Relaxed crystal structures

Na4CrSbO6 (C2), relaxed in r2SCAN+U:
{"group": "C2", "cell": {"a": 5.383, "b": 9.318, "c": 5.676, "beta": 108.78}, "sites": [["Na", "2a", 0, 0, 0], ["Na", "2a", 0, 0.3152, 0], ["Na", "2a", 0, 0.6655, 0], ["Na", "2b", 0, 0.1587, 0.5], ["Cr", "2b", 0, 0.8264, 0.5], ["Sb", "2b", 0, 0.4918, 0.5], ["O", "4c", 0.1991, 0.6571, 0.707], ["O", "4c", 0.2412, 0.474, 0.2938], ["O", "4c", 0.2467, 0.8455, 0.2934]]}

Cr(IO3)(SeO3) (P3), relaxed in r2SCAN+U:
{"group": "P3", "cell": {"a": 8.942, "c": 5.378}, "sites": [["Cr", "1a", 0, 0, 0.588], ["Cr", "1b", "1/3", "2/3", 0.1289], ["Cr", "1c", "2/3", "1/3", 0.6442], ["I", "3d", 0.3309, 0.3057, 0.0298], ["Se", "3d", 0.639, 0.6618, 0.5148], ["O", "3d", 0.2062, 0.1335, 0.8083], ["O", "3d", 0.5347, 0.4038, 0.8639], ["O", "3d", 0.2689, 0.4598, 0.919], ["O", "3d", 0.7954, 0.8505, 0.3709], ["O", "3d", 0.4662, 0.5822, 0.3126], ["O", "3d", 0.7131, 0.5276, 0.4258]]}

NaCr(SeO3)2 (P3), relaxed in r2SCAN+U:
{"group": "P3", "cell": {"a": 9.045, "c": 5.87}, "sites": [["Cr", "1a", 0, 0, 0.588], ["Cr", "1b", "1/3", "2/3", 0.1199], ["Cr", "1c", "2/3", "1/3", 0.6294], ["Na", "1a", 0, 0, 0.091], ["Na", "1b", "1/3", "2/3", 0.6174], ["Na", "1c", "2/3", "1/3", 0.132], ["Se", "3d", 0.3352, 0.3193, 0.9644], ["Se", "3d", 0.6504, 0.667, 0.4981], ["O", "3d", 0.1962, 0.1555, 0.7957], ["O", "3d", 0.5273, 0.3935, 0.8327], ["O", "3d", 0.2923, 0.4785, 0.9042], ["O", "3d", 0.8127, 0.8489, 0.3787], ["O", "3d", 0.4828, 0.6137, 0.3174], ["O", "3d", 0.7082, 0.5218, 0.4196]]}

LiCr(SeO3)2 (P3), relaxed in r2SCAN+U:
{"group": "P3", "cell": {"a": 9.085, "c": 5.333}, "sites": [["Cr", "1a", 0, 0, 0.588], ["Cr", "1b", "1/3", "2/3", 0.1024], ["Cr", "1c", "2/3", "1/3", 0.6152], ["Li", "1a", 0, 0, 0.0841], ["Li", "1b", "1/3", "2/3", 0.5982], ["Li", "1c", "2/3", "1/3", 0.1124], ["Se", "3d", 0.3327, 0.3247, -0.0131], ["Se", "3d", 0.6577, 0.6671, 0.5027], ["O", "3d", 0.1879, 0.1507, 0.825], ["O", "3d", 0.5212, 0.3747, 0.8517], ["O", "3d", 0.3022, 0.4841, 0.8699], ["O", "3d", 0.8164, 0.8463, 0.3588], ["O", "3d", 0.4817, 0.6268, 0.338], ["O", "3d", 0.6982, 0.5157, 0.3834]]}

NaCr(SeO3)2 (P3), relaxed in r2SCAN+U:
{"group": "P3", "cell": {"a": 5.343, "c": 5.955}, "sites": [["Cr", "1a", 0, 0, 0.5], ["Na", "1a", 0, 0, 0.0103], ["Se", "1b", "1/3", "2/3", 0.8239], ["Se", "1c", "2/3", "1/3", 0.4334], ["O", "3d", 0.2197, 0.3361, 0.7104], ["O", "3d", 0.7942, 0.6602, 0.3012]]}

LiCr(SeO3)2 (P3), relaxed in r2SCAN+U:
{"group": "P3", "cell": {"a": 5.284, "c": 5.359}, "sites": [["Cr", "1a", 0, 0, 0.5], ["Li", "1a", 0, 0, -0.0029], ["Se", "1b", "1/3", "2/3", 0.8695], ["Se", "1c", "2/3", "1/3", 0.4196], ["O", "3d", 0.2157, 0.3334, 0.7375], ["O", "3d", 0.7956, 0.6638, 0.2729]]}

LiCr(TeO3)2 (P3), relaxed in r2SCAN+U:
{"group": "P3", "cell": {"a": 5.519, "c": 5.213}, "sites": [["Cr", "1a", 0, 0, 0.5], ["Li", "1a", 0, 0, -0.0021], ["Te", "1b", "1/3", "2/3", 0.911], ["Te", "1c", "2/3", "1/3", 0.4546], ["O", "3d", 0.1977, 0.3264, 0.738], ["O", "3d", 0.8111, 0.6729, 0.2714]]}

LiCr(TeO3)2 (P3), relaxed in r2SCANh:
{"group": "P3", "cell": {"a": 5.508, "c": 5.195}, "sites": [["Cr", "1a", 0, 0, 0.5], ["Li", "1a", 0, 0, -0.0025], ["Te", "1b", "1/3", "2/3", 0.9109], ["Te", "1c", "2/3", "1/3", 0.4542], ["O", "3d", 0.1862, 0.3268, 0.7375], ["O", "3d", 0.8195, 0.6725, 0.272]]}

KCr(TeO3)2 (R3), relaxed in r2SCAN+U:
{"group": "R3", "cell": {"a": 5.626, "c": 17.541}, "sites": [["Cr", "3a", 0, 0, 0], ["K", "3a", 0, 0, 0.2152], ["Te", "3a", 0, 0, 0.4492], ["Te", "3a", 0, 0, 0.6611], ["O", "9b", 0.2113, 0.3308, 0.0671], ["O", "9b", 0.8014, 0.6631, 0.9375]]}

LiCr(TeO3)2 (P3), relaxed in r2SCAN+U:
{"group": "P3", "cell": {"a": 9.505, "c": 5.199}, "sites": [["Cr", "1a", 0, 0, 0.588], ["Cr", "1b", "1/3", "2/3", 0.1016], ["Cr", "1c", "2/3", "1/3", 0.6093], ["Li", "1a", 0, 0, 0.0841], ["Li", "1b", "1/3", "2/3", 0.5962], ["Li", "1c", "2/3", "1/3", 0.1062], ["Te", "3d", 0.3329, 0.3247, 0.0231], ["Te", "3d", 0.6582, 0.6673, 0.5373], ["O", "3d", 0.1804, 0.1504, 0.8235], ["O", "3d", 0.5204, 0.3665, 0.8449], ["O", "3d", 0.3104, 0.4925, 0.8681], ["O", "3d", 0.8242, 0.8479, 0.3575], ["O", "3d", 0.4816, 0.6342, 0.3348], ["O", "3d", 0.6899, 0.5073, 0.3769]]}

LiCr(TeO3)2 (P21), relaxed in r2SCAN+U:
{"group": "P2_1", "cell": {"a": 5.492, "b": 5.203, "c": 10.966, "beta": 120.13}, "sites": [["Cr", "2a", -0.0068, 0.5, 0.7508], ["Li", "2a", -0.0087, 0.996, 0.7543], ["Te", "2a", 0.6491, 0.9209, 0.909], ["Te", "2a", 0.6809, 0.9408, 0.4256], ["O", "2a", 0.3198, 0.7356, 0.8608], ["O", "2a", 0.8794, 0.7663, 0.0869], ["O", "2a", 0.7725, 0.7305, 0.8053], ["O", "2a", 0.3321, 0.7667, 0.3483], ["O", "2a", 0.8771, 0.7359, 0.5866], ["O", "2a", 0.8108, 0.7725, 0.316]]}

LiCr(TeO3)2 (I-42d), relaxed in r2SCAN+U:
{"group": "I-42d", "cell": {"a": 10.818, "c": 10.07}, "sites": [["Li", "8d", 0.0653, 0.25, 0.125], ["Cr", "8d", 0.7962, 0.25, 0.125], ["Te", "16e", 0.0528, 0.7182, 0.838], ["O", "16e", 0.0692, 0.701, 0.2489], ["O", "16e", 0.0902, 0.2006, 0.7803], ["O", "16e", 0.1669, 0.6803, 0.5032]]}
